Relaxed structures from a DFT study of interstitial H at the C core of the Frank partial of vacancy type in SiC (P63mc)

They can include metastable forms and reference structures, such as a clean host or a free molecule. Learned potentials proposed many of the starting structures, and made any amorphous part.

The defect in the dipole's cell (C360HSi360, charge +1), relaxed in r2SCAN:
721
Lattice="15.9459 -19.0004 0.0069 16.0182 19.0004 0.1043 0 0 12.3107" pbc="T T T"
Si 19.474 -8.434 0.048
C 14.201 -6.493 0.049
C 10.74 -3.76 0.038
C 21.253 -8.995 0.052
C 19.483 -6.546 0.071
Si 15.987 -5.933 0.067
Si 21.238 -5.865 0.074
C 16.037 -4.061 0.103
C 21.256 -3.999 0.094
Si 12.573 -3.353 0.092
Si 17.801 -3.439 0.109
C 17.879 -1.565 0.149
C 8.985 2.885 0.121
Si 21.248 3.991 0.147
C 10.688 5.611 0.117
Si 7.112 5.755 0.065
C 16.01 5.93 0.124
C 21.275 5.852 0.106
Si 12.46 6.38 0.12
Si 17.771 6.572 0.116
C 7.126 7.657 0.065
C 12.469 8.255 0.097
C 17.768 8.465 0.091
Si 10.66 8.685 0.087
Si 15.992 9.08 0.091
C 10.664 10.564 0.065
C 12.739 -1.523 0.161
Si 11.05 -0.881 0.187
Si 16.141 -0.937 0.158
Si 21.361 -0.913 0.151
C 16.125 0.928 0.193
Si 14.391 1.549 0.207
Si 19.54 1.551 0.222
C 14.293 3.408 0.163
C 19.491 3.422 0.156
Si 10.738 3.76 0.155
Si 16.034 4.057 0.153
C 11.028 0.91 0.304
C 21.276 0.916 0.304
Si 9.211 1.066 0.367
Si 6.278 0.272 1.185
C 4.455 -0.35 1.337
C 25.256 0.461 1.345
C 8.032 -3.293 1.417
C 2.626 -2.899 1.444
Si 4.448 -2.302 1.412
Si 0.777 0.326 1.423
C 16.776 -16.752 1.468
C 18.614 -14.198 1.519
C 13.231 -14.038 1.5
Si 15.029 -13.489 1.512
Si 20.4 -13.512 1.547
C 15.042 -11.571 1.542
C 9.73 -11.1 1.518
Si 13.286 -10.827 1.536
C 7.946 -8.388 1.501
Si 11.519 -8.16 1.538
C 6.172 -5.666 1.477
Si 7.977 -5.233 1.467
Si 24.229 -1.103 1.539
C 30.887 -0.306 1.536
Si 27.182 0.531 1.478
C 6.325 2.306 1.47
Si 2.653 2.883 1.468
C 20.4 -11.586 1.574
Si 18.606 -10.995 1.561
C 18.599 -9.096 1.581
C 13.269 -8.936 1.554
C 23.925 -8.746 1.601
Si 16.831 -8.458 1.576
Si 22.118 -8.304 1.596
C 16.847 -6.569 1.603
C 22.119 -6.437 1.61
C 11.527 -6.28 1.557
Si 18.613 -5.937 1.613
Si 13.347 -5.841 1.591
Si 23.867 -5.71 1.6
C 18.65 -4.064 1.642
C 13.406 -3.989 1.637
C 23.846 -3.89 1.597
Si 15.192 -3.422 1.649
Si 20.4 -3.404 1.642
Si 9.896 -3.145 1.594
Si 25.498 -2.976 1.592
C 29.109 -2.933 1.566
C 27.363 2.521 1.562
Si 29.183 3.026 1.574
Si 8.029 3.327 1.638
Si 23.876 3.8 1.577
C 8.025 5.226 1.62
C 23.931 5.647 1.588
Si 25.752 6.002 1.601
Si 9.777 6.106 1.647
Si 20.414 6.509 1.643
C 9.797 7.985 1.629
Si 7.981 8.379 1.606
C 15.123 8.423 1.635
C 20.417 8.393 1.622
Si 23.994 8.72 1.608
Si 13.331 8.945 1.631
Si 18.655 9.078 1.626
C 13.32 10.843 1.608
C 18.642 10.979 1.607
Si 11.511 11.3 1.602
Si 22.205 11.414 1.602
Si 16.858 11.634 1.604
C 11.497 13.215 1.589
C 16.842 13.557 1.583
Si 13.217 14.089 1.58
Si 18.637 14.175 1.575
Si 14.968 16.755 1.554
C 15.286 -1.556 1.697
C 20.494 -1.544 1.683
C 10.22 -1.377 1.748
H 9.173 -0.922 1.666
Si 13.562 -0.923 1.721
Si 18.736 -0.937 1.693
Si 16.96 1.562 1.731
C 11.676 3.323 1.707
C 16.895 3.438 1.696
C 22.091 3.36 1.69
Si 13.413 3.992 1.697
Si 18.642 4.056 1.691
C 13.371 5.842 1.664
C 18.64 5.932 1.658
Si 15.127 6.538 1.658
C 13.56 0.922 1.756
C 18.696 0.927 1.751
Si 11.826 1.511 1.805
Si 22.167 1.515 1.881
C 8.409 0.277 2.145
C 7.177 -0.439 2.639
Si 24.477 1.276 2.831
Si 7.182 -2.535 2.914
Si 3.543 0.313 2.92
C 14.037 -16.692 3.004
Si 15.867 -16.097 3.013
C 15.911 -14.173 3.047
Si 12.38 -13.299 3.043
Si 8.848 -7.858 3.041
C 8.837 -5.955 3.022
Si 5.315 -4.949 3.009
C 5.351 -2.986 2.966
C 1.708 -0.323 2.954
C 28.056 -0.27 3.039
C 3.577 2.241 3
Si 5.388 2.919 3.028
Si 17.708 -13.554 3.062
C 17.717 -11.637 3.093
C 12.383 -11.386 3.07
Si 15.942 -10.971 3.087
Si 21.262 -10.881 3.122
Si 10.637 -10.574 3.06
C 15.938 -9.076 3.108
C 21.253 -8.995 3.129
C 10.602 -8.682 3.072
Si 14.181 -8.371 3.101
Si 19.474 -8.434 3.126
Si 24.799 -8.039 3.141
C 14.201 -6.493 3.128
C 19.483 -6.547 3.149
C 24.801 -6.169 3.138
Si 15.987 -5.933 3.146
Si 10.676 -5.61 3.108
Si 26.522 -5.267 3.134
Si 22.993 -3.316 3.136
C 26.494 -3.338 3.128
Si 28.157 -2.333 3.1
C 23.157 -1.42 3.11
Si 29.954 0.356 3.072
C 24.696 3.094 3.094
Si 26.541 3.324 3.111
C 5.379 4.875 3.08
C 26.599 5.247 3.135
Si 7.112 5.755 3.147
Si 23.073 6.329 3.139
C 7.126 7.658 3.143
C 23.076 8.205 3.146
C 10.664 10.564 3.143
C 21.306 10.851 3.143
C 15.975 10.983 3.147
Si 14.175 11.554 3.143
Si 19.539 11.588 3.141
C 14.148 13.495 3.123
C 19.532 13.513 3.119
Si 15.927 14.189 3.118
C 15.901 16.118 3.096
Si 17.722 16.752 3.084
Si 21.238 -5.865 3.152
C 16.036 -4.062 3.182
C 21.256 -3.999 3.172
C 10.732 -3.759 3.17
Si 12.565 -3.351 3.187
Si 17.801 -3.439 3.187
C 17.878 -1.565 3.228
Si 16.14 -0.937 3.239
Si 21.361 -0.913 3.228
C 8.994 2.912 3.215
C 14.293 3.408 3.24
C 19.491 3.422 3.234
Si 10.742 3.769 3.236
Si 21.248 3.991 3.224
Si 16.034 4.057 3.231
C 10.69 5.617 3.196
C 16.009 5.93 3.201
C 21.275 5.852 3.184
Si 12.462 6.382 3.198
Si 17.771 6.572 3.193
C 12.469 8.257 3.175
C 17.768 8.465 3.169
Si 10.661 8.685 3.166
Si 21.322 8.957 3.156
Si 15.992 9.079 3.169
C 12.706 -1.52 3.27
Si 11.001 -0.883 3.331
C 16.124 0.928 3.27
Si 14.39 1.549 3.283
Si 19.54 1.552 3.3
C 11.015 0.905 3.356
C 21.276 0.916 3.381
Si 9.216 1.089 3.573
Si 6.301 0.255 4.344
C 4.47 -0.351 4.431
C 25.257 0.461 4.422
C 16.777 -16.752 4.547
Si 7.973 -5.233 4.542
C 8 -3.312 4.488
C 2.627 -2.899 4.521
Si 4.449 -2.301 4.502
Si 0.778 0.326 4.504
Si 2.654 2.882 4.549
C 18.614 -14.199 4.598
C 13.231 -14.038 4.577
Si 15.028 -13.489 4.59
Si 20.401 -13.514 4.627
C 15.042 -11.572 4.62
C 9.73 -11.1 4.596
Si 18.606 -10.995 4.639
Si 13.286 -10.827 4.614
C 13.269 -8.936 4.633
C 7.945 -8.387 4.58
Si 11.519 -8.161 4.62
C 11.53 -6.283 4.644
C 6.167 -5.671 4.555
C 29.109 -2.933 4.644
Si 24.23 -1.103 4.616
C 30.887 -0.306 4.614
Si 27.182 0.531 4.556
C 6.339 2.291 4.56
C 27.363 2.521 4.639
Si 14.968 16.755 4.632
C 20.401 -11.587 4.652
C 18.6 -9.097 4.658
C 23.925 -8.746 4.679
Si 16.832 -8.458 4.654
Si 22.119 -8.304 4.673
C 16.848 -6.569 4.681
C 22.12 -6.437 4.687
Si 18.614 -5.937 4.691
Si 13.348 -5.841 4.672
Si 23.867 -5.71 4.678
C 18.651 -4.065 4.72
C 13.408 -3.99 4.72
C 23.846 -3.89 4.675
Si 15.193 -3.423 4.728
Si 20.401 -3.404 4.719
Si 9.825 -3.027 4.69
Si 25.499 -2.976 4.669
Si 29.183 3.026 4.652
Si 8.026 3.33 4.727
Si 23.875 3.8 4.654
C 8.023 5.23 4.702
C 23.931 5.647 4.666
C 13.371 5.84 4.741
C 18.64 5.933 4.736
Si 25.752 6.001 4.679
Si 9.777 6.105 4.728
Si 15.126 6.537 4.736
Si 20.414 6.509 4.721
C 9.797 7.984 4.708
Si 7.981 8.378 4.685
C 15.123 8.423 4.712
C 20.417 8.393 4.699
Si 23.994 8.721 4.687
Si 13.33 8.944 4.71
Si 18.655 9.078 4.703
C 13.32 10.842 4.686
C 18.643 10.979 4.684
Si 11.511 11.3 4.68
Si 22.203 11.414 4.681
Si 16.858 11.634 4.682
C 11.497 13.215 4.667
C 16.842 13.557 4.66
Si 13.217 14.089 4.658
Si 18.637 14.175 4.655
C 15.285 -1.557 4.776
C 20.494 -1.544 4.761
Si 13.562 -0.922 4.805
Si 18.736 -0.937 4.771
C 13.56 0.921 4.827
C 18.696 0.928 4.828
Si 16.96 1.562 4.808
C 11.677 3.316 4.781
C 16.895 3.438 4.773
C 22.091 3.36 4.768
Si 13.412 3.99 4.774
Si 18.642 4.056 4.768
C 9.948 -1.188 4.878
Si 11.824 1.504 4.883
Si 22.167 1.515 4.959
C 8.763 -0.076 5.137
C 7.272 -0.552 5.694
Si 24.477 1.276 5.908
C 5.344 -3 6.047
Si 7.175 -2.508 5.987
C 1.709 -0.323 6.034
Si 3.547 0.31 6.004
C 14.036 -16.692 6.082
Si 15.867 -16.097 6.091
C 15.91 -14.172 6.124
Si 17.708 -13.554 6.14
Si 12.379 -13.299 6.121
C 12.383 -11.386 6.148
Si 10.636 -10.574 6.139
Si 8.849 -7.853 6.118
C 8.836 -5.949 6.097
Si 5.311 -4.948 6.088
C 28.056 -0.27 6.117
C 3.579 2.24 6.079
Si 5.392 2.916 6.111
C 17.717 -11.637 6.171
Si 15.942 -10.971 6.164
Si 21.263 -10.882 6.2
C 15.938 -9.076 6.186
C 21.253 -8.995 6.207
C 10.6 -8.683 6.15
Si 14.182 -8.371 6.179
Si 19.474 -8.434 6.204
Si 24.799 -8.039 6.219
C 14.202 -6.493 6.207
C 19.484 -6.547 6.226
C 24.801 -6.169 6.216
Si 15.988 -5.933 6.224
Si 21.239 -5.865 6.229
Si 10.668 -5.58 6.175
Si 26.522 -5.267 6.212
C 21.256 -3.999 6.249
C 10.714 -3.712 6.224
Si 22.994 -3.316 6.213
C 26.494 -3.338 6.205
Si 28.157 -2.333 6.177
C 23.157 -1.42 6.187
Si 29.954 0.356 6.15
C 24.696 3.094 6.172
Si 26.541 3.324 6.189
C 5.379 4.874 6.159
C 26.599 5.246 6.213
Si 7.112 5.755 6.228
Si 23.073 6.329 6.217
C 7.126 7.658 6.223
C 23.076 8.205 6.224
C 17.768 8.465 6.246
Si 10.661 8.684 6.244
Si 21.321 8.956 6.234
Si 15.992 9.079 6.247
C 10.664 10.564 6.221
C 21.304 10.849 6.221
C 15.975 10.983 6.225
Si 14.175 11.554 6.22
Si 19.538 11.587 6.219
C 14.148 13.495 6.2
C 19.529 13.509 6.197
Si 15.928 14.189 6.196
C 15.902 16.118 6.173
Si 17.723 16.752 6.163
C 16.038 -4.062 6.26
Si 17.801 -3.439 6.265
Si 12.557 -3.342 6.259
C 17.878 -1.565 6.305
C 12.693 -1.515 6.341
Si 16.14 -0.937 6.316
Si 21.362 -0.913 6.305
C 16.123 0.929 6.346
C 8.985 2.86 6.279
C 14.292 3.408 6.317
C 19.491 3.422 6.311
Si 10.733 3.747 6.311
Si 21.248 3.991 6.302
Si 16.033 4.057 6.308
C 10.688 5.603 6.272
C 16.009 5.93 6.279
C 21.274 5.852 6.262
Si 12.459 6.376 6.275
Si 17.77 6.572 6.271
C 12.468 8.253 6.252
Si 10.983 -0.876 6.392
C 11.04 0.914 6.449
Si 14.388 1.549 6.36
Si 19.54 1.552 6.377
C 21.276 0.916 6.459
Si 9.221 1.018 6.572
Si 6.344 0.238 7.391
C 4.486 -0.354 7.503
C 25.256 0.462 7.5
C 16.777 -16.752 7.624
C 6.166 -5.672 7.632
Si 7.971 -5.226 7.619
C 8 -3.316 7.563
C 2.626 -2.9 7.6
Si 4.452 -2.304 7.576
Si 0.779 0.326 7.581
Si 27.182 0.532 7.633
C 6.343 2.287 7.637
Si 2.655 2.882 7.626
C 18.613 -14.198 7.675
C 13.23 -14.038 7.655
Si 15.028 -13.488 7.667
Si 20.4 -13.514 7.704
C 15.041 -11.571 7.697
C 20.4 -11.587 7.73
C 9.729 -11.101 7.673
Si 18.606 -10.995 7.717
Si 13.285 -10.826 7.691
C 18.6 -9.097 7.736
C 13.267 -8.933 7.709
Si 16.833 -8.459 7.732
C 7.946 -8.386 7.657
Si 11.516 -8.153 7.694
C 11.524 -6.269 7.712
Si 13.346 -5.838 7.746
Si 25.498 -2.976 7.747
C 29.109 -2.933 7.721
Si 24.229 -1.103 7.694
C 30.887 -0.306 7.692
C 27.362 2.521 7.717
Si 29.183 3.026 7.729
Si 23.875 3.8 7.732
C 23.93 5.647 7.743
C 11.497 13.214 7.744
C 16.841 13.557 7.738
Si 13.217 14.089 7.736
Si 18.637 14.174 7.732
Si 14.969 16.755 7.709
C 23.926 -8.746 7.756
Si 22.119 -8.304 7.751
C 16.85 -6.57 7.758
C 22.12 -6.437 7.765
Si 18.615 -5.938 7.768
Si 23.867 -5.71 7.756
C 18.652 -4.065 7.796
C 13.404 -3.987 7.792
C 23.846 -3.89 7.753
Si 15.19 -3.421 7.803
Si 20.402 -3.404 7.796
Si 9.82 -3.016 7.766
C 20.495 -1.544 7.838
Si 18.739 -0.937 7.847
Si 8.032 3.31 7.792
C 22.09 3.36 7.845
Si 18.641 4.056 7.846
C 8.027 5.218 7.776
C 13.371 5.84 7.819
C 18.64 5.932 7.813
Si 25.752 6.001 7.756
Si 9.776 6.099 7.803
Si 15.126 6.537 7.814
Si 20.414 6.509 7.799
C 9.797 7.981 7.784
Si 7.982 8.377 7.762
C 15.123 8.423 7.79
C 20.417 8.393 7.777
Si 23.994 8.722 7.764
Si 13.33 8.943 7.787
Si 18.655 9.078 7.781
C 13.32 10.842 7.763
C 18.642 10.978 7.762
Si 11.511 11.3 7.757
Si 22.203 11.415 7.758
Si 16.858 11.634 7.759
C 15.282 -1.556 7.851
Si 13.556 -0.919 7.876
C 13.567 0.924 7.91
C 18.695 0.928 7.905
Si 16.959 1.563 7.885
C 11.677 3.318 7.862
C 16.894 3.439 7.85
Si 13.411 3.99 7.852
C 9.95 -1.183 7.96
Si 11.83 1.505 7.963
Si 22.166 1.515 8.037
C 8.763 -0.073 8.21
C 7.279 -0.558 8.773
Si 24.476 1.276 8.986
C 5.346 -3.001 9.125
Si 7.179 -2.512 9.058
C 1.712 -0.323 9.109
Si 3.556 0.309 9.073
C 14.036 -16.692 9.159
Si 15.866 -16.096 9.168
C 15.91 -14.172 9.201
Si 17.707 -13.553 9.217
Si 12.379 -13.299 9.198
C 17.716 -11.636 9.248
C 12.383 -11.386 9.225
Si 15.942 -10.97 9.242
Si 10.636 -10.574 9.214
C 10.6 -8.683 9.224
Si 8.849 -7.853 9.195
C 8.836 -5.95 9.175
Si 10.667 -5.579 9.248
Si 5.312 -4.948 9.164
C 28.056 -0.27 9.194
Si 29.953 0.356 9.227
C 3.58 2.24 9.155
Si 5.395 2.913 9.183
C 24.695 3.094 9.249
C 5.379 4.874 9.235
Si 17.723 16.752 9.24
Si 21.263 -10.882 9.276
C 15.938 -9.076 9.263
C 21.253 -8.995 9.284
Si 14.182 -8.371 9.254
Si 19.475 -8.434 9.281
Si 24.799 -8.039 9.296
C 14.203 -6.493 9.28
C 19.484 -6.547 9.304
C 24.801 -6.169 9.294
Si 15.989 -5.933 9.299
Si 21.238 -5.865 9.307
Si 26.522 -5.267 9.29
C 16.039 -4.063 9.334
C 21.256 -3.999 9.327
C 10.716 -3.711 9.299
Si 17.803 -3.439 9.341
Si 12.558 -3.342 9.333
Si 22.994 -3.316 9.291
C 26.494 -3.338 9.283
Si 28.157 -2.333 9.255
C 23.157 -1.42 9.265
Si 26.541 3.324 9.266
C 26.599 5.246 9.29
Si 7.113 5.751 9.299
C 21.274 5.852 9.339
Si 23.073 6.329 9.294
Si 17.771 6.572 9.349
C 7.126 7.656 9.298
C 23.076 8.205 9.301
C 12.468 8.253 9.33
C 17.768 8.465 9.324
Si 10.661 8.683 9.32
Si 21.321 8.956 9.311
Si 15.992 9.079 9.324
C 10.664 10.563 9.298
C 21.305 10.849 9.299
C 15.975 10.982 9.302
Si 14.175 11.553 9.298
Si 19.538 11.587 9.297
C 14.148 13.495 9.278
C 19.529 13.509 9.275
Si 15.928 14.189 9.273
C 15.902 16.118 9.251
C 17.882 -1.565 9.38
C 12.695 -1.514 9.416
Si 16.146 -0.936 9.388
Si 21.361 -0.913 9.383
C 16.126 0.929 9.425
Si 14.391 1.551 9.439
C 8.986 2.863 9.356
C 14.293 3.409 9.395
C 19.491 3.422 9.389
Si 10.733 3.748 9.388
Si 21.248 3.991 9.38
Si 16.033 4.057 9.386
C 10.688 5.604 9.35
C 16.01 5.93 9.357
Si 12.459 6.376 9.353
Si 10.984 -0.875 9.466
C 11.042 0.914 9.53
C 21.275 0.916 9.537
Si 19.54 1.552 9.455
Si 9.225 1.025 9.632
Si 6.344 0.233 10.456
C 8.004 -3.319 10.643
C 4.486 -0.354 10.579
C 25.256 0.462 10.578
C 16.776 -16.751 10.7
C 13.23 -14.038 10.732
Si 15.028 -13.488 10.745
C 7.946 -8.386 10.734
C 6.167 -5.672 10.71
Si 7.973 -5.229 10.695
C 2.627 -2.899 10.678
Si 4.453 -2.304 10.651
Si 0.777 0.326 10.655
Si 27.182 0.532 10.711
C 6.343 2.291 10.714
Si 2.653 2.884 10.699
C 18.613 -14.197 10.751
Si 20.399 -13.51 10.778
C 15.042 -11.571 10.775
C 20.4 -11.585 10.806
C 9.73 -11.1 10.75
Si 18.606 -10.994 10.794
Si 13.286 -10.827 10.768
C 18.599 -9.096 10.813
C 13.269 -8.936 10.786
C 23.925 -8.746 10.834
Si 16.832 -8.458 10.809
Si 22.119 -8.304 10.829
Si 11.519 -8.161 10.766
C 16.848 -6.569 10.836
C 22.12 -6.437 10.843
C 11.53 -6.283 10.779
Si 18.614 -5.937 10.846
Si 13.349 -5.842 10.819
Si 23.867 -5.71 10.833
C 23.846 -3.89 10.831
Si 9.825 -3.026 10.842
Si 25.498 -2.976 10.825
C 29.109 -2.933 10.799
Si 24.229 -1.103 10.772
C 30.886 -0.306 10.768
C 27.362 2.521 10.795
Si 29.183 3.026 10.807
Si 23.875 3.8 10.81
C 23.931 5.647 10.821
Si 25.752 6.002 10.834
Si 7.982 8.378 10.839
Si 23.994 8.722 10.841
C 13.32 10.842 10.841
C 18.642 10.978 10.84
Si 11.511 11.3 10.835
Si 22.203 11.415 10.835
Si 16.858 11.634 10.837
C 11.497 13.214 10.822
C 16.842 13.557 10.816
Si 13.217 14.089 10.813
Si 18.638 14.174 10.809
Si 14.968 16.755 10.786
C 18.651 -4.064 10.874
C 13.412 -3.992 10.861
Si 15.196 -3.422 10.877
Si 20.401 -3.404 10.874
C 15.297 -1.557 10.921
C 20.494 -1.544 10.916
Si 13.578 -0.918 10.939
Si 18.737 -0.937 10.925
Si 8.028 3.319 10.86
C 11.677 3.321 10.941
C 16.894 3.438 10.929
C 22.09 3.36 10.923
Si 13.412 3.991 10.93
Si 18.641 4.056 10.924
C 8.026 5.223 10.852
C 13.371 5.841 10.897
C 18.64 5.932 10.891
Si 9.776 6.102 10.879
Si 15.126 6.538 10.891
Si 20.414 6.509 10.876
C 9.797 7.983 10.862
C 15.123 8.423 10.868
C 20.417 8.393 10.855
Si 13.33 8.943 10.864
Si 18.655 9.078 10.859
C 9.953 -1.188 11.043
C 13.567 0.924 10.989
C 18.696 0.927 10.984
Si 11.829 1.509 11.039
Si 16.96 1.562 10.964
Si 22.166 1.515 11.114
C 8.76 -0.081 11.301
C 7.27 -0.563 11.849
Si 7.182 -2.512 12.132
Si 3.539 0.313 12.14
Si 24.477 1.276 12.064
C 14.036 -16.692 12.237
Si 15.866 -16.096 12.245
Si 5.313 -4.947 12.239
C 5.349 -3 12.204
C 1.705 -0.322 12.183
C 3.576 2.243 12.23
C 15.911 -14.172 12.279
Si 17.708 -13.553 12.294
Si 12.38 -13.299 12.276
C 17.717 -11.636 12.326
C 12.383 -11.386 12.303
Si 15.942 -10.97 12.319
Si 10.637 -10.574 12.292
C 15.938 -9.076 12.341
C 10.602 -8.681 12.302
Si 14.181 -8.371 12.333
Si 8.848 -7.856 12.274
C 8.838 -5.952 12.253
Si 10.678 -5.61 12.313
Si 28.157 -2.333 12.333
C 23.157 -1.42 12.343
C 28.056 -0.27 12.272
Si 29.954 0.356 12.305
Si 5.387 2.929 12.251
C 24.696 3.094 12.327
Si 26.541 3.324 12.344
C 5.377 4.882 12.309
C 15.901 16.118 12.329
Si 17.721 16.752 12.316
Si 21.262 -10.881 12.354
Si 24.799 -8.039 12.374
C 24.801 -6.169 12.371
Si 26.522 -5.267 12.367
Si 22.993 -3.316 12.369
C 26.494 -3.338 12.361
C 26.599 5.247 12.368
Si 23.073 6.329 12.372
C 23.076 8.205 12.378
Si 21.321 8.957 12.389
C 21.305 10.85 12.377
C 15.975 10.983 12.38
Si 14.175 11.554 12.375
Si 19.538 11.587 12.375
C 14.148 13.495 12.356
C 19.53 13.509 12.353
Si 15.927 14.189 12.351
